Relaxed structures: Fm-3m PrN(100) on Fd-3m Si(100)

5 cells of PrN(100) on 5 of Si(100), with [03-1] along [01-3]; the film is strained by +4.4% and +4.4% in the plane and −2.4% along its normal. The learned potential PET-MAD placed the film on the substrate, for up to three pairs of terminations. DFT then relaxed up to 6 Å on each side of the interface, with the rest of the substrate held and the rest of the film rigid, and the same atoms of each slab alone.

The interface (10 H, 45 N, 45 Pr and 85 Si atoms), relaxed in r2SCAN+rVV10:
185
Lattice="3.8403 7.6806 0 -7.6806 3.8403 0 0 0 60.48" pbc="T T F"
H -1.918 1.659 7.57
H -5.758 5.5 7.57
H -1.918 5.5 7.57
H 1.923 5.5 7.57
H -1.918 9.34 7.57
H -5.766 3.691 8.72
H -1.926 3.691 8.72
H -5.766 7.531 8.72
H -1.926 7.531 8.72
H 1.915 7.531 8.72
Si -1.92 2.223 8.944
Si -5.761 6.063 8.944
Si -1.92 6.063 8.944
Si 1.92 6.063 8.944
Si -1.92 9.904 8.944
Si -0.001 1.895 10.235
Si -3.842 5.736 10.235
Si -0.001 5.736 10.235
Si -3.842 9.576 10.235
Si -0.001 9.576 10.235
Si -3.84 3.818 11.592
Si 0 3.818 11.592
Si -3.84 7.658 11.592
Si 0 7.658 11.592
Si -3.84 11.498 11.592
Si -5.761 3.842 12.948
Si -1.921 3.842 12.948
Si 1.92 3.842 12.948
Si -1.921 7.683 12.948
Si 1.92 7.683 12.948
Si -1.92 1.92 14.302
Si -5.76 5.76 14.302
Si -1.92 5.76 14.302
Si 1.92 5.76 14.302
Si -1.92 9.601 14.302
Si -3.84 1.92 15.66
Si 0 1.92 15.66
Si -3.84 5.76 15.66
Si 0 5.76 15.66
Si -3.84 9.601 15.66
Si 0 0 17.018
Si -3.84 3.84 17.018
Si 0 3.84 17.018
Si -3.84 7.681 17.018
Si 0 7.681 17.018
Si -5.76 3.84 18.376
Si -1.92 3.84 18.376
Si 1.92 3.84 18.376
Si -1.92 7.681 18.376
Si 1.92 7.681 18.376
Si -1.92 1.92 19.733
Si -5.76 5.76 19.733
Si -1.92 5.76 19.733
Si 1.92 5.76 19.733
Si -1.92 9.601 19.733
Si -3.84 1.92 21.091
Si 0 1.92 21.091
Si -3.84 5.76 21.091
Si 0 5.76 21.091
Si -3.84 9.601 21.091
Si 0 0 22.449
Si -3.84 3.84 22.449
Si 0 3.84 22.449
Si -3.84 7.681 22.449
Si 0 7.681 22.449
Si -5.76 3.84 23.807
Si -1.92 3.84 23.807
Si 1.92 3.84 23.807
Si -1.92 7.681 23.807
Si 1.92 7.681 23.807
Si -1.92 1.92 25.164
Si -5.76 5.76 25.164
Si -1.92 5.76 25.164
Si 1.92 5.76 25.164
Si -1.92 9.601 25.164
Si -0.001 5.643 26.539
Si -3.828 5.793 26.48
Si 0.032 9.528 26.538
Si -3.854 9.672 26.493
Si -0.024 2.001 26.578
Si -3.716 3.847 27.779
Si -3.91 7.746 27.785
Si -0.096 0.062 27.876
Si 0.033 7.528 27.875
Si -0.078 3.846 28.128
Si -5.707 3.859 28.931
Si -1.976 7.617 29.064
Si -5.691 7.757 29.328
Si 1.896 7.575 29.391
Si -2.095 3.853 29.55
Si -1.4 9.599 30.028
Si -5.208 5.663 30.244
Si -3.01 1.659 30.637
Si -2.818 6.086 30.647
Si 2.789 5.785 30.725
Pr -0.001 6.028 32.442
N -2.561 6.416 32.375
N 0.804 9.094 32.405
Pr -0.497 1.1 32.461
N 2.589 5.831 32.51
Pr -3.352 3.923 32.6
N -0.075 3.582 32.716
Pr -5.401 7.139 32.651
Pr -2.488 9.447 32.656
N -5.807 4.037 32.845
N 0.091 6.258 34.921
N -0.696 0.921 34.987
N -3.027 3.913 35.02
Pr 0.392 8.911 35.006
Pr -0.49 3.567 35.082
Pr 2.647 5.907 35.057
Pr -2.659 6.673 35.078
N -5.195 6.995 35.09
N -2.164 9.127 35.096
Pr -5.765 4.447 35.151
Pr -0.746 0.876 37.605
N -0.362 3.564 37.605
Pr -3.05 3.948 37.605
N -5.739 4.332 37.605
N 2.71 5.868 37.605
Pr 0.022 6.252 37.605
N -2.666 6.636 37.605
Pr -5.355 7.02 37.605
N 0.406 8.94 37.605
Pr -2.282 9.324 37.605
N -0.746 0.876 40.143
Pr -0.362 3.564 40.143
N -3.05 3.948 40.143
Pr -5.739 4.332 40.143
Pr 2.71 5.868 40.143
N 0.022 6.252 40.143
Pr -2.666 6.636 40.143
N -5.355 7.02 40.143
Pr 0.406 8.94 40.143
N -2.282 9.324 40.143
Pr -0.746 0.876 42.682
N -0.362 3.564 42.682
Pr -3.05 3.948 42.682
N -5.739 4.332 42.682
N 2.71 5.868 42.682
Pr 0.022 6.252 42.682
N -2.666 6.636 42.682
Pr -5.355 7.02 42.682
N 0.406 8.94 42.682
Pr -2.282 9.324 42.682
N -0.746 0.876 45.221
Pr -0.362 3.564 45.221
N -3.05 3.948 45.221
Pr -5.739 4.332 45.221
Pr 2.71 5.868 45.221
N 0.022 6.252 45.221
Pr -2.666 6.636 45.221
N -5.355 7.02 45.221
Pr 0.406 8.94 45.221
N -2.282 9.324 45.221
Pr -0.746 0.876 47.759
N -0.362 3.564 47.759
Pr -3.05 3.948 47.759
N -5.739 4.332 47.759
N 2.71 5.868 47.759
Pr 0.022 6.252 47.759
N -2.666 6.636 47.759
Pr -5.355 7.02 47.759
N 0.406 8.94 47.759
Pr -2.282 9.324 47.759
Pr -0.357 3.564 50.33
Pr -5.734 4.332 50.33
Pr 2.715 5.868 50.33
Pr -2.661 6.636 50.33
Pr 0.411 8.94 50.33
N -0.753 0.875 50.413
N -3.058 3.947 50.413
N 0.015 6.251 50.413
N -5.362 7.019 50.413
N -2.289 9.323 50.413
N -0.36 3.553 52.721
N -5.736 4.321 52.721
N 2.712 5.857 52.721
N -2.664 6.625 52.721
N 0.408 8.929 52.721
Pr -0.746 0.873 52.802
Pr -3.05 3.945 52.802
Pr 0.022 6.249 52.802
Pr -5.354 7.017 52.802
Pr -2.282 9.322 52.802

The strained slab of Fm-3m PrN(100) alone (45 N and 45 Pr atoms), relaxed in r2SCAN+rVV10:
90
Lattice="3.8403 7.6806 0 -7.6806 3.8403 0 0 0 33.6" pbc="T T F"
Pr -0.559 0.903 6.705
Pr -2.862 3.974 6.705
Pr 0.21 6.278 6.705
Pr -5.167 7.046 6.705
Pr -2.095 9.351 6.705
N 0.047 3.308 6.784
N -5.327 4.076 6.784
N -2.254 6.38 6.784
N 0.818 8.684 6.784
N -4.56 9.449 6.784
N -0.486 0.812 9.123
N -2.791 3.883 9.123
N 0.282 6.188 9.123
N -5.095 6.956 9.123
N -2.023 9.26 9.122
Pr -0.142 3.551 9.165
Pr -5.519 4.318 9.165
Pr -2.447 6.623 9.165
Pr 0.625 8.927 9.165
Pr -4.75 9.695 9.165
Pr -0.498 0.824 11.728
N -0.114 3.513 11.728
Pr -2.802 3.897 11.728
N -5.49 4.281 11.728
Pr 0.27 6.201 11.728
N -2.418 6.585 11.728
Pr -5.107 6.969 11.728
N 0.654 8.889 11.728
Pr -2.034 9.273 11.728
N -4.722 9.657 11.728
N -0.498 0.824 14.267
Pr -0.114 3.513 14.267
N -2.802 3.897 14.267
Pr -5.49 4.281 14.267
N 0.27 6.201 14.267
Pr -2.418 6.585 14.267
N -5.107 6.969 14.267
Pr 0.654 8.889 14.267
N -2.034 9.273 14.267
Pr -4.722 9.657 14.267
Pr -0.498 0.824 16.806
N -0.114 3.513 16.806
Pr -2.802 3.897 16.806
N -5.49 4.281 16.806
Pr 0.27 6.201 16.806
N -2.418 6.585 16.806
Pr -5.107 6.969 16.806
N 0.654 8.889 16.806
Pr -2.034 9.273 16.806
N -4.722 9.657 16.806
N -0.498 0.824 19.344
Pr -0.114 3.513 19.344
N -2.802 3.897 19.344
Pr -5.49 4.281 19.344
N 0.27 6.201 19.344
Pr -2.418 6.585 19.344
N -5.107 6.969 19.344
Pr 0.654 8.889 19.344
N -2.034 9.273 19.344
Pr -4.722 9.657 19.344
Pr -0.498 0.824 21.883
N -0.114 3.513 21.883
Pr -2.802 3.897 21.883
N -5.49 4.281 21.883
Pr 0.27 6.201 21.883
N -2.418 6.585 21.883
Pr -5.107 6.969 21.883
N 0.654 8.889 21.883
Pr -2.034 9.273 21.883
N -4.722 9.657 21.883
N -0.505 0.823 24.536
Pr -0.109 3.513 24.454
N -2.809 3.896 24.536
Pr -5.486 4.281 24.454
N 0.263 6.2 24.536
Pr -2.413 6.585 24.454
N -5.114 6.968 24.536
Pr 0.659 8.889 24.454
N -2.041 9.272 24.536
Pr -4.717 9.657 24.454
N -0.112 3.502 26.845
N -5.488 4.27 26.845
N -2.416 6.574 26.845
N 0.656 8.878 26.845
N -4.72 9.646 26.845
Pr -0.498 0.822 26.925
Pr -2.802 3.894 26.925
Pr 0.27 6.198 26.925
Pr -5.106 6.966 26.925
Pr -2.034 9.27 26.925
